Relaxed structures: amorphous Si78B13Ca9 oxynitride with 71% N

A learned potential made each cell by melting and quenching, and DFT then relaxed it at 0 K.

A cell of the glass, with its volume free (B5Ca4N41O16Si33), relaxed in r2SCAN+rVV10:
99
Lattice="10.5704 0 0 0 10.5704 0 0 0 10.5704" pbc="T T T"
Si 8.079 1.863 0.218
B 1.262 1.992 0.239
N 6.635 7.022 0.329
N 0.623 3.173 0.539
N 3.997 5.463 0.683
Si 10.157 6.733 0.73
N 6.492 1.764 0.765
N 4.216 2.83 0.786
B 10.004 3.77 0.844
N 1.26 6.525 0.788
N 9.482 5.123 0.917
N 2.234 1.261 1.099
Si 5.56 6.008 1.161
N 8.839 2.895 1.292
N 6.46 4.516 1.251
Si 8.109 4.482 1.673
B 3.285 2.098 1.821
Si 5.71 3.044 1.831
Ca 7.49 8.678 1.78
N 9.582 7.846 1.892
O 4.219 1.272 2.583
O 2.692 3.165 2.594
Ca 2.585 5.967 2.744
O 5.113 6.702 2.654
Ca 0.535 2.157 2.837
O 1.496 7.9 3.343
Si 10.391 8.018 3.316
N 8.23 4.632 3.363
N 5.952 3.28 3.488
O 5.755 9.021 3.612
O 7.409 7.174 3.701
B 7.342 3.636 3.909
Si 5.785 7.395 3.981
Si 3.893 0.718 4.12
N 10.497 9.615 4.125
O 7.924 10.214 4.103
Si 2.676 3.493 4.231
N 1.006 3.791 4.346
Si 8.458 6.035 4.286
N 3.088 9.878 4.328
O 9.807 1.564 4.546
N 3.592 4.855 4.55
N 9.99 6.746 4.452
Si 1.685 9.111 4.487
Si 6.403 10.075 4.729
Si 9.322 0.019 4.905
N 5.491 0.907 4.885
N 3.035 1.951 4.922
N 7.58 2.842 5.046
Si 5.874 2.607 5.134
N 5.293 6.911 5.55
O 7.85 5.643 5.736
Si 8.945 2.292 5.799
Si 4.516 5.304 5.837
Si 0.857 3.848 5.994
Si 0.25 6.822 5.973
N 1.212 8.301 5.975
O 6.469 9.196 6.069
N 5.493 3.907 6.353
N 8.716 0.706 6.507
Si 2.511 1.53 6.524
O 9.838 3.441 6.518
N 1.126 5.441 6.563
B 0.841 9.394 6.825
N 1.395 0.191 6.874
Si 5.701 8.019 6.929
N 1.797 2.943 7.062
O 3.911 1.004 7.248
O 3.783 5.829 7.237
Si 8.057 6.231 7.213
N 9.624 6.908 7.189
O 7.315 2.523 7.655
Si 2.271 5.658 7.81
N 4.384 8.85 7.804
Si 6.368 3.843 7.915
N 6.97 7.428 7.928
Si 7.811 0.978 7.982
N 10.522 9.293 8.029
Si 4.75 10.529 8.149
O 6.375 0.203 8.18
N 7.53 5.092 8.471
N 1.645 7.164 8.515
Si 10.379 7.653 8.532
Si 0.993 10.544 8.558
Ca 0.244 3.326 8.735
Si 3.002 8.305 8.787
N 5.236 3.394 9.19
N 2.547 4.816 9.323
N 8.677 1.166 9.447
N 2.199 9.64 9.437
N 1.305 1.357 9.491
Si 7.488 6.714 9.491
N 4.359 0.554 9.76
N 9.296 7.187 9.792
O 3.651 7.486 10.007
Si 3.954 4.163 10.132
Si 2.717 0.445 10.234
Si 5.199 1.95 10.198
Si 2.577 6.269 10.404

A cell of the glass, with its volume free (B6Ca4N40O17Si32), relaxed in r2SCAN+rVV10:
99
Lattice="10.5448 0 0 0 10.5448 0 0 0 10.5448" pbc="T T T"
B 7.424 3.036 0.007
N 1.734 5.332 0.102
N 0.888 8.155 0.084
N 4.054 3.824 0.162
Si 5.475 4.672 0.228
B 5.397 7.228 0.454
N 8.005 2.171 0.721
N 1.991 2.54 0.666
Si 8.833 0.731 0.834
Si 0.982 6.71 0.857
O 10.363 3.497 1.043
B 0.542 2.287 1.087
Si 2.667 4.158 1.096
N 4.458 0.199 1.38
N 10.423 1.08 1.424
N 5.573 8.024 1.466
N 7.571 10.253 1.497
Ca 1.674 10.186 1.578
N 10.07 6.109 1.733
Si 5.836 9.687 1.714
O 5.888 4.72 1.816
O 2.047 6.813 2.137
O 8.454 8.124 2.138
Si 10.156 4.513 2.25
B 8.185 9.395 2.483
N 3.338 4.405 2.68
Si 4.577 0.882 3.037
Si 9.4 7.114 2.955
N 5.364 2.338 3.147
Si 5.025 3.974 3.093
O 8.924 4.208 3.316
Ca 7.746 1.983 3.416
O 2.364 8.972 3.382
N 0.81 4.237 3.497
Si 1.636 7.534 3.516
O 0.101 7.996 3.511
N 5.646 10.061 3.459
O 3.072 0.776 3.794
O 8.314 9.891 3.76
Si 2.343 4.744 3.988
O 8.698 6.57 4.322
Si 10.06 3.883 4.585
N 5.237 4.745 4.612
Ca 4.803 7.336 4.579
Si 6.868 9.725 4.632
N 2.116 6.393 4.701
Si 2.432 10.055 4.68
N 9.677 2.304 4.755
N 6.826 8.218 5.35
N 0.843 10.361 5.302
O 7.04 0.512 5.583
N 3.415 9.142 5.595
Si 0.077 1.379 5.727
Si 8.274 7.424 5.673
N 2.714 4.277 5.763
Si 4.675 4.117 6.047
N 10.46 4.9 5.992
O 9.525 8.443 5.974
Si 1.529 5.582 6.14
Si 10.38 9.671 6.528
N 4.204 2.477 6.645
N 1.222 2.002 6.74
N 9.474 0.636 6.81
Si 2.534 2.91 6.9
Si 7.786 0.727 7.042
Si 3.878 8.924 7.122
N 8.421 6.457 7.168
N 4.219 7.079 7.167
Si 9.41 5.066 7.362
O 8.329 3.852 7.496
N 5.584 4.74 7.501
N 5.069 10.126 7.481
Si 5.009 1.346 7.695
N 6.666 1.941 7.702
N 1.841 6.077 7.741
B 2.878 7.083 7.803
Si 6.819 3.62 8.068
Si 5.386 6.359 8.199
N 0.206 9.402 8.206
N 7.716 9.959 8.161
B 7.931 7.264 8.278
N 6.542 7.622 8.305
N 2.721 8.382 8.303
Si 6.196 9.309 8.511
N 2.29 3.485 8.573
O 10.322 4.852 8.719
Ca 0.528 1.332 8.838
Si 9.159 9.362 8.938
Si 1.402 4.938 8.998
N 4.258 1.517 9.248
O 8.772 7.81 9.24
Si 1.531 9.001 9.342
Si 3.177 2.688 9.831
N 6.748 3.952 9.801
O 5.368 9.641 9.909
N 2.368 10.376 9.94
O 9.363 0.007 10.011
N 5.209 6.23 10.038
Si 4.03 0.1 10.241

A cell of the glass, with its volume free (B6Ca3N42O17Si34), relaxed in r2SCAN+rVV10:
102
Lattice="10.5129 0 0 0 10.5129 0 0 0 10.5129" pbc="T T T"
O 3.72 8.255 0.124
Si 2.97 0.73 0.448
N 1.986 6.467 0.375
O 0.237 8.205 0.413
B 8.89 3.292 0.49
Si 1.989 8.276 0.575
N 6.141 5.936 0.713
Si 4.88 9.245 0.656
N 9.443 2.019 0.909
Si 6.343 4.199 1.014
B 2.21 3.318 1.061
O 7.961 4.028 1.14
O 4.227 0.105 1.246
N 2.203 1.897 1.42
Si 1.299 5.574 1.645
Si 6.696 7.086 1.85
N 5.747 8.504 1.867
N 2.277 4.31 2.052
N 8.293 7.622 2.124
B 9.516 1.323 2.197
N 5.504 3.554 2.246
O 2.071 8.301 2.24
N 10.471 5.779 2.442
N 8.443 0.357 2.591
B 1.586 1.275 2.592
Si 8.621 9.179 2.916
N 0.199 1.533 3.041
Ca 4.108 5.184 3.015
Si 9.487 6.871 3.097
N 2.297 0.198 3.332
N 10.162 8.607 3.532
Si 1.386 9.139 3.481
N 6.087 6.769 3.636
Si 5.814 8.507 3.578
N 5.53 1.005 3.737
Si 5.707 2.736 3.659
Si 7.229 0.404 3.974
N 7.267 9.209 4.07
Si 3.941 0.274 4.161
O 7.121 3.15 4.397
N 8.661 5.949 4.436
N 4.451 9.106 4.388
Si 0.363 2.062 4.708
N 4.506 3.419 4.68
O 1.804 2.932 4.829
N 1.985 8.424 4.932
Si 7.043 6.206 4.992
N 9.672 3.258 5.08
O 0.752 5.582 5.092
N 8.034 0.884 5.33
Si 9.762 4.93 5.285
Si 8.162 2.497 5.512
Si 3.61 8.149 5.533
Si 1.428 6.966 5.613
N 3.457 1.021 5.715
Si 3.196 2.822 5.702
N 0.447 0.751 5.786
B 4.932 4.279 5.75
O 5.999 5.132 5.757
N 3.087 6.577 6.01
N 7.316 7.154 6.45
Ca 9.2 9.684 6.372
Si 1.897 0.795 6.529
N 3.877 4.092 6.764
O 0.354 7.415 6.752
O 4.662 8.367 6.855
N 9.37 5.184 7.086
N 7.987 2.763 7.206
O 2.143 2.36 7.326
Si 3.227 5.545 7.38
Si 6.226 8.13 7.354
N 6.963 9.541 7.7
O 2.204 10.228 7.729
Si 0.06 6.242 7.87
Si 7.984 6.443 7.902
Ca 4.582 10.495 7.862
B 7.332 1.798 8.114
Si 8.571 3.992 8.145
N 5.919 1.752 8.215
N 1.62 5.578 8.158
O 7.295 5.05 8.518
N 10.253 9.43 8.571
O 6.339 7.099 8.728
N 4.013 5.823 8.901
N 9.337 6.89 8.9
Si 2.025 2.454 9.001
Si 1.071 10.262 9.005
N 8.138 1.002 9.061
N 0.665 1.435 9.164
Si 4.993 2.525 9.278
Si 7.334 9.981 9.275
N 3.528 1.633 9.522
Si 5.641 5.656 9.53
N 9.259 3.454 9.57
Si 9.587 1.735 9.711
Si 2.47 5.421 9.681
Si 9.678 8.397 9.738
N 5.548 3.907 10.011
O 5.816 9.869 9.974
N 2.127 3.774 10.109
O 8.217 8.984 10.223
N 1.954 9.958 10.433

A cell of the glass, with its volume free (B5Ca4N41O16Si33), relaxed in r2SCAN+rVV10:
99
Lattice="10.6955 0 0 0 10.6955 0 0 0 10.6955" pbc="T T T"
Ca 7.379 0.771 0.19
N 9.263 2.035 0.206
O 2.599 0.084 0.401
N 0.621 8.824 0.688
Si 9.656 8.48 0.786
Si 5.611 8.271 0.869
Si 10.694 1.981 1.106
N 6.805 6.995 1.112
N 4.028 7.903 1.226
Si 1.449 10.073 1.448
N 9.473 6.84 1.571
Ca 4.867 5.258 1.74
N 1.226 5.449 1.726
O 6.139 9.614 1.711
N 8.703 9.773 1.713
N 0.405 0.549 1.952
N 3.052 3.303 2.013
B 0.115 6.405 2.096
Si 7.91 6.688 2.355
N 0.21 2.984 2.532
Si 1.592 3.951 2.617
N 5.686 3.248 2.793
Si 3.564 8.064 2.822
Si 7.362 9.474 2.843
Si 9.762 10.647 2.766
Si 4.223 2.532 2.878
B 1.811 6.042 3.126
N 2.196 9.359 3.071
O 8.473 3.618 3.231
N 0.678 7.011 3.261
N 6.986 5.614 3.419
N 3.265 6.509 3.406
N 7.631 7.971 3.498
N 9.059 1.156 3.706
Si 9.744 2.748 3.749
Si 6.943 3.895 3.694
O 10.188 9.448 3.735
O 4.517 9.029 3.766
N 3.924 1.194 3.927
Si 0.743 8.51 3.944
N 1.79 4.763 4.127
Si 3.462 10.224 4.131
O 7.196 10.478 4.151
Si 7.143 6.842 4.644
B 8.086 0.713 4.705
Si 3.071 5.53 4.883
B 3.927 1.188 5.43
N 9.998 3.031 5.417
N 6.858 3.426 5.354
O 5.805 7.22 5.446
O 0.818 8.442 5.524
N 4.521 4.801 5.579
O 8.396 6.451 5.575
N 3.448 10.559 5.811
N 0.622 0.484 6.047
N 8.081 1.214 6.118
N 3.123 6.749 6.144
Si 8.388 3.034 6.173
Si 5.404 3.486 6.292
Si 4.795 6.315 6.344
N 4.235 2.198 6.391
Si 0.275 2.029 6.517
Si 0.436 9.631 6.63
B 8.801 5.793 6.675
O 1.635 2.851 7.032
N 8.473 4.448 7.174
N 9.584 9.633 7.365
Si 3.072 10.007 7.415
Si 8.911 0.56 7.475
Si 2.635 7.537 7.546
Si 3.014 2.226 7.64
O 9.501 6.451 7.691
O 7.118 8.483 7.683
N 1.695 9 7.678
N 5.404 6.415 7.912
N 4.088 8.697 7.911
N 9.88 1.905 7.967
N 5.763 3.674 7.997
Si 5.631 8.101 8.293
N 2.815 0.673 8.393
Si 8.432 9.09 8.479
Si 9.085 5.125 8.652
O 7.958 0.01 8.769
Si 6.101 5.155 8.804
O 2.34 6.604 8.829
N 3.314 2.879 9.248
N 10.254 4.305 9.444
N 7.605 5.69 9.433
Si 4.997 3.088 9.497
Si 10.142 2.623 9.552
Si 2.459 1.375 9.949
N 6.01 8.218 9.919
Ca 1.726 4.726 10.009
N 8.769 8.264 9.974
Ca 2.536 8.389 10.132
O 5.211 4.649 10.168
Si 7.443 7.182 10.232
O 5.615 1.908 10.324
N 1.028 2.18 10.393

A cell of the glass, with its volume free (B5Ca4N39O17Si32), relaxed in r2SCAN+rVV10:
97
Lattice="10.4226 0 0 0 10.4226 0 0 0 10.4226" pbc="T T T"
Si 3.881 1.644 0.13
N 2.43 0.556 0.219
N 3.597 3.31 0.302
Si 5.125 4.115 0.397
Si 2.22 4.189 0.399
O 7.28 6.31 0.36
N 6.573 3.186 0.487
O 2.541 8.405 0.568
N 9.269 2.892 0.748
N 9.396 7.651 0.765
N 2.538 5.881 1
B 8.372 6.815 1.136
B 6.356 2.121 1.506
Si 2.561 9.736 1.466
N 5.003 1.553 1.551
Si 6.403 6.097 1.786
N 1.396 3.843 1.868
N 5.214 4.819 1.991
N 5.088 7.241 1.956
N 7.45 1.62 2.334
Si 3.967 5.981 2.266
Si 8.985 2.565 2.43
N 3.975 9.718 2.417
Si 1.464 5.436 2.502
N 7.945 6.412 2.529
O 6.764 9.341 2.512
O 1.424 9.616 2.722
Si 5.273 8.686 2.798
Si 4.311 0.909 2.96
O 0.006 1.833 2.964
O 0.068 6.039 2.993
Ca 9.458 8.476 3.025
Si 1.417 2.647 3.106
N 2.658 1.463 3.284
Si 7.111 0.293 3.405
N 8.674 3.776 3.498
N 2.795 5.789 3.545
Si 8.957 5.385 3.552
Si 1.941 0.074 4.124
N 5.536 0.636 4.158
O 5.312 8.181 4.345
N 8.424 0.053 4.371
O 1.595 3.653 4.408
Si 2.718 4.693 4.958
O 4.22 4.101 5.069
O 6.54 5.215 5.104
N 8.88 6.08 5.076
N 3.15 10.127 5.316
N 0.724 10.317 5.316
Ca 6.93 2.653 5.359
B 7.551 6.153 5.47
Si 9.452 10.34 5.67
Si 4.755 0.193 5.765
Si 5.506 7.815 5.897
Si 5.226 4.937 6.093
O 9.382 8.77 6.211
N 4.504 6.505 6.339
N 7.073 7.238 6.31
Si 1.93 9.569 6.447
N 5.204 1.554 6.537
N 2.279 5.198 6.617
N 1.877 7.901 6.614
Ca 0.076 6.139 6.666
N 0.379 3.434 6.846
N 5.178 9.221 6.779
Si 2.959 6.749 7.001
N 9.068 0.941 7.067
Si 8.301 8.048 7.194
N 5.755 3.977 7.337
Si 9.842 2.36 7.641
Si 4.755 2.605 7.719
Si 1.766 3.827 7.669
O 3.118 2.949 7.819
O 1.979 10.299 7.931
N 7.575 9.275 8.091
N 9.045 7.035 8.303
Si 5.925 9.031 8.318
Si 8.642 0.063 8.602
Ca 7.271 5.445 8.642
N 8.838 3.424 8.754
O 3.329 6.839 8.845
O 5.651 7.489 8.788
N 0.311 1.758 9.063
N 4.989 1.752 9.235
B 4.775 6.514 9.181
Si 1.129 0.298 9.269
N 10.085 9.662 9.309
B 6.065 0.811 9.419
N 1.238 4.238 9.443
O 0.908 7.152 9.413
N 7.509 1.079 9.484
Si 9.844 7.895 9.57
O 5.561 9.94 9.592
N 5.089 5.339 9.725
Si 10.279 3.226 9.835
Si 7.941 2.647 10.047
Si 2.286 7.089 10.16

A cell of the glass, with its volume free (B6Ca3N40O16Si32), relaxed in r2SCAN+rVV10:
97
Lattice="10.3629 0 0 0 10.3629 0 0 0 10.3629" pbc="T T T"
Si 2.184 7.106 0.084
N 9.927 3.829 0.337
O 1.773 8.751 0.313
N 9.613 8.797 0.328
N 0.655 1.102 0.779
Si 8.627 4.873 0.795
N 1.609 5.6 0.761
N 5.867 6.448 0.781
Si 4.552 7.601 0.935
Si 6.935 9.224 0.957
Si 0.594 9.6 1.011
N 5.241 9.136 1.131
Si 5.157 0.538 1.208
Si 10.209 2.537 1.384
N 6.924 0.515 1.496
N 7.203 4.437 1.612
Si 9.327 7.795 1.712
B 6.149 5.484 1.768
N 9.506 6.07 1.778
N 3.224 7.243 1.878
Si 0.751 5.219 2.116
O 7.749 8.231 2.081
O 4.119 1.177 2.225
N 8.925 2.349 2.451
N 0.785 3.512 2.58
N 0.136 8.801 2.587
B 6.403 3.837 2.651
Si 7.585 1.351 2.799
N 5.469 4.942 2.925
N 6.445 2.578 3.289
Si 2.746 6.931 3.42
Ca 2.537 1.961 3.554
N 1.419 5.81 3.573
Si 9.92 3.044 3.713
N 7.867 0.449 4.186
Si 0.458 8.506 4.262
Si 5.089 5.282 4.538
N 2.138 8.263 4.494
Ca 7.645 8.527 4.485
N 0.158 1.776 4.573
N 4.043 6.629 4.575
O 9.836 7.146 4.633
N 9.455 4.389 4.807
Si 5.955 2.497 4.888
Si 0.275 5.745 4.855
Si 9.311 0.705 4.991
N 4.622 3.668 5.096
N 9.874 9.464 5.301
N 6.616 5.601 5.358
Si 3.501 7.984 5.522
O 4.972 1.344 5.636
O 4.602 9.215 5.56
Si 7.916 4.409 5.756
N 7.274 2.76 5.988
N 2.421 1.981 6.103
Si 3.94 2.639 6.298
O 1.118 5.706 6.255
O 9.341 1.002 6.711
Ca 0.352 2.981 6.75
O 7.301 7.957 6.709
Si 5.084 10.236 6.793
Si 6.896 6.372 6.915
O 1.314 9.771 7.046
Si 10.046 9.834 6.979
N 6.731 0.34 7.147
N 3.223 7.478 7.115
B 7.236 1.768 7.166
N 8.202 5.298 7.178
Si 2.208 0.745 7.264
Si 2.095 6.22 7.503
O 3.133 4.938 7.685
N 3.749 0.284 7.836
N 4.491 2.805 7.87
O 5.42 8.888 7.943
Si 7.225 9.199 7.973
N 9.065 9.183 8.137
N 5.769 6.356 8.192
Si 4.492 7.535 8.283
O 1.135 1.428 8.371
O 7.231 2.411 8.417
O 10.077 4.493 8.405
B 8.792 5.032 8.452
Si 3.669 3.939 8.867
N 1.312 6.402 8.965
Si 5.722 2.553 9.072
B 4.003 0.659 9.208
B 8.832 8.929 9.522
N 2.149 3.437 9.628
N 7.981 5.348 9.623
Si 0.883 4.781 9.735
Si 6.217 5.55 9.668
N 7.396 8.884 9.695
N 5.231 4.1 9.766
N 3.783 7.362 9.777
N 5.197 1.127 9.877
Si 1.71 1.756 9.876
O 2.91 0.71 10.038
